Relaxed surfaces of Nb2N3 (P-4m2)

Miller indices refer to the conventional cell with roughly a = 3.0 Å, c = 5.8 Å. A slab's termination, or an adsorbate's site, needn't be the most stable one. Unless it was free, the lattice is the bulk crystal's, which may come from another functional.

A (101) slab (9 N and 6 Nb atoms), relaxed in RPBE with the first 5 atoms held:
15
Lattice="2.9971 0 0 0 6.5771 0 0 0 22.2033" pbc="T T F"
N 1.499 3.109 10.058
N 1.499 0.557 10.435
Nb 0 1.893 11.119
Nb 1.499 5.115 11.085
N 0 3.899 12.145
N 1.503 4.375 7.488
N 0.002 1.284 8.023
Nb 0.008 3.424 8.353
Nb 1.499 6.498 8.504
N 0.001 5.275 9.527
N 1.498 1.72 12.679
Nb 0 0.719 13.804
Nb 1.499 3.66 13.769
N 1.498 5.793 13.912
N 0 2.632 14.723

A (101) slab (9 N and 6 Nb atoms), relaxed in RPBE with the first 9 atoms held:
15
Lattice="2.9971 0 0 0 6.5771 0 0 0 22.2033" pbc="T T F"
N 1.503 4.375 6.238
N 0.002 1.284 6.773
Nb 0.008 3.424 7.103
Nb 1.499 6.498 7.254
N 0.001 5.275 8.277
N 1.499 3.109 8.808
N 1.499 0.557 9.185
Nb 1.499 5.115 9.835
Nb 0 1.893 9.869
N 0 4.02 10.968
N 1.498 1.771 11.435
Nb 1.498 3.728 12.549
Nb 0 0.783 12.595
N 1.498 5.872 12.785
N 2.997 2.667 13.5

A (101) slab (9 N and 6 Nb atoms), relaxed in RPBE with the first 8 atoms held:
15
Lattice="2.9971 0 0 0 6.5771 0 0 0 22.2033" pbc="T T F"
N 0 2.632 6.23
N 1.498 5.793 7.041
Nb 0 0.719 7.149
Nb 1.499 3.66 7.184
N 1.498 1.72 8.274
N 0 3.899 8.808
Nb 0 1.893 9.835
Nb 1.499 5.115 9.869
N 1.499 0.539 10.499
N 1.498 3.121 10.961
N 0 5.278 11.433
Nb 1.499 6.498 12.456
Nb 0.005 3.439 12.619
N 0.001 1.28 12.933
N 1.501 4.411 13.48

A (101) slab with H added as an adsorbate (1 H, 18 N and 12 Nb atoms), relaxed in RPBE with the first 18 atoms held:
31
Lattice="5.9942 0 0 0 6.5771 0 0 0 22.2033" pbc="T T F"
N 1.503 4.375 6.238
N 4.501 4.375 6.238
N 0.002 1.284 6.773
N 2.999 1.284 6.773
Nb 0.008 3.424 7.103
Nb 3.005 3.424 7.103
Nb 1.499 6.498 7.254
Nb 4.496 6.498 7.254
N 0.001 5.275 8.277
N 2.998 5.275 8.277
N 1.499 3.109 8.808
N 4.496 3.109 8.808
N 1.499 0.557 9.185
N 4.496 0.557 9.185
Nb 1.499 5.115 9.835
Nb 4.496 5.115 9.835
Nb 0 1.893 9.869
Nb 2.997 1.893 9.869
N 1.498 2.033 11.421
N 4.496 2.142 11.374
N 0.025 5.304 11.385
N 2.972 5.306 11.385
Nb 1.499 5.054 12.832
Nb 4.495 5.196 12.842
Nb 3.032 1.892 12.871
Nb 5.959 1.893 12.871
N 0.002 3.724 13.539
N 2.995 3.724 13.54
N 4.495 0.45 13.556
N 1.498 0.468 13.697
H 1.5 0.374 14.723

A (101) slab with H added as an adsorbate (1 H, 18 N and 12 Nb atoms), relaxed in RPBE with the first 16 atoms held:
31
Lattice="5.9942 0 0 0 6.5771 0 0 0 22.2033" pbc="T T F"
N 0 2.632 6.23
N 2.997 2.632 6.23
N 1.498 5.793 7.041
N 4.495 5.793 7.041
Nb 0 0.719 7.149
Nb 2.997 0.719 7.149
Nb 1.499 3.66 7.184
Nb 4.496 3.66 7.184
N 1.498 1.72 8.274
N 4.496 1.72 8.274
N 0 3.899 8.808
N 2.997 3.899 8.808
Nb 0 1.893 9.835
Nb 2.997 1.893 9.835
Nb 1.499 5.115 9.869
Nb 4.496 5.115 9.869
N 1.499 0.538 10.502
N 4.496 0.538 10.507
N 1.499 3.131 10.976
N 4.497 3.083 11
N 3.003 5.265 11.424
N 5.989 5.265 11.422
Nb 1.502 0.009 12.448
Nb 4.498 6.365 12.466
Nb 3.054 3.362 12.557
Nb 5.949 3.358 12.555
N 3.012 1.283 12.961
N 5.98 1.283 12.961
N 4.498 4.419 13.5
N 1.5 4.484 13.542
H 1.499 4.631 14.559

A (101) slab (18 N and 12 Nb atoms), relaxed in RPBE with the first 18 atoms held:
30
Lattice="5.9942 0 0 0 6.5771 0 0 0 22.2033" pbc="T T F"
N 1.503 4.375 6.238
N 4.501 4.375 6.238
N 0.002 1.284 6.773
N 2.999 1.284 6.773
Nb 0.008 3.424 7.103
Nb 3.005 3.424 7.103
Nb 1.499 6.498 7.254
Nb 4.496 6.498 7.254
N 0.001 5.275 8.277
N 2.998 5.275 8.277
N 1.499 3.109 8.808
N 4.496 3.109 8.808
N 1.499 0.557 9.185
N 4.496 0.557 9.185
Nb 1.499 5.115 9.835
Nb 4.496 5.115 9.835
Nb 0 1.893 9.869
Nb 2.997 1.893 9.869
N 0 5.231 11.343
N 2.997 5.231 11.343
N 1.499 2.081 11.385
N 4.496 2.081 11.385
Nb 4.496 5.058 12.85
Nb 0 1.789 12.872
Nb 2.997 1.789 12.872
Nb 1.499 5.058 12.851
N 1.498 0.329 13.5
N 4.495 0.329 13.5
N 0 3.639 13.528
N 2.997 3.639 13.528

A (101) slab with CO added as an adsorbate (1 C, 18 N, 12 Nb and 1 O atoms), relaxed in RPBE with the first 18 atoms held:
32
Lattice="5.9942 0 0 0 6.5771 0 0 0 22.2033" pbc="T T F"
N 1.503 4.375 6.238
N 4.501 4.375 6.238
N 0.002 1.284 6.773
N 2.999 1.284 6.773
Nb 0.008 3.424 7.103
Nb 3.005 3.424 7.103
Nb 1.499 6.498 7.254
Nb 4.496 6.498 7.254
N 0.001 5.275 8.277
N 2.998 5.275 8.277
N 1.499 3.109 8.808
N 4.496 3.109 8.808
N 1.499 0.557 9.185
N 4.496 0.557 9.185
Nb 1.499 5.115 9.835
Nb 4.496 5.115 9.835
Nb 0 1.893 9.869
Nb 2.997 1.893 9.869
N 2.998 3.964 10.936
N 5.99 3.993 10.924
N 4.477 1.749 11.458
N 1.517 1.755 11.456
Nb 1.455 3.695 12.475
Nb 4.527 3.699 12.484
N 1.486 5.81 12.526
Nb 3 0.587 12.578
Nb 0.005 0.804 12.568
N 4.512 5.81 12.566
N 5.992 2.663 13.49
N 2.993 2.881 13.692
C 2.961 1.764 14.515
O 2.935 1.594 15.707

A (101) slab with CO added as an adsorbate (1 C, 18 N, 12 Nb and 1 O atoms), relaxed in RPBE with the first 18 atoms held:
32
Lattice="5.9942 0 0 0 6.5771 0 0 0 22.2033" pbc="T T F"
N 1.503 4.375 6.238
N 4.501 4.375 6.238
N 0.002 1.284 6.773
N 2.999 1.284 6.773
Nb 0.008 3.424 7.103
Nb 3.005 3.424 7.103
Nb 1.499 6.498 7.254
Nb 4.496 6.498 7.254
N 0.001 5.275 8.277
N 2.998 5.275 8.277
N 1.499 3.109 8.808
N 4.496 3.109 8.808
N 1.499 0.557 9.185
N 4.496 0.557 9.185
Nb 1.499 5.115 9.835
Nb 4.496 5.115 9.835
Nb 0 1.893 9.869
Nb 2.997 1.893 9.869
N 2.997 3.919 10.835
N 0 3.865 10.862
N 1.445 1.728 11.484
N 4.549 1.729 11.484
N 1.544 5.751 12.103
N 4.45 5.751 12.1
Nb 0 0.427 12.457
Nb 2.998 0.685 12.502
Nb 1.489 3.62 12.493
Nb 4.505 3.62 12.492
N 2.997 2.651 13.433
N 0 3.602 13.711
C 5.978 0.792 14.592
O 5.97 0.856 15.748

A (101) slab with CO added as an adsorbate (1 C, 18 N, 12 Nb and 1 O atoms), relaxed in RPBE with the first 18 atoms held:
32
Lattice="5.9942 0 0 0 6.5771 0 0 0 22.2033" pbc="T T F"
N 1.503 4.375 6.238
N 4.501 4.375 6.238
N 0.002 1.284 6.773
N 2.999 1.284 6.773
Nb 0.008 3.424 7.103
Nb 3.005 3.424 7.103
Nb 1.499 6.498 7.254
Nb 4.496 6.498 7.254
N 0.001 5.275 8.277
N 2.998 5.275 8.277
N 1.499 3.109 8.808
N 4.496 3.109 8.808
N 1.499 0.557 9.185
N 4.496 0.557 9.185
Nb 1.499 5.115 9.835
Nb 4.496 5.115 9.835
Nb 0 1.893 9.869
Nb 2.997 1.893 9.869
N 2.997 4.29 11.128
N 0.001 4.634 11.376
N 1.442 1.82 11.51
N 4.553 1.821 11.511
Nb 0 0.047 12.217
Nb 2.998 1.165 12.722
Nb 1.596 4.116 12.699
Nb 4.4 4.115 12.699
N 1.637 6.084 13.202
N 4.357 6.084 13.2
N 2.998 2.886 13.662
N 0.001 3.415 14.111
C 0 3.013 15.273
O 0.001 2.614 16.379
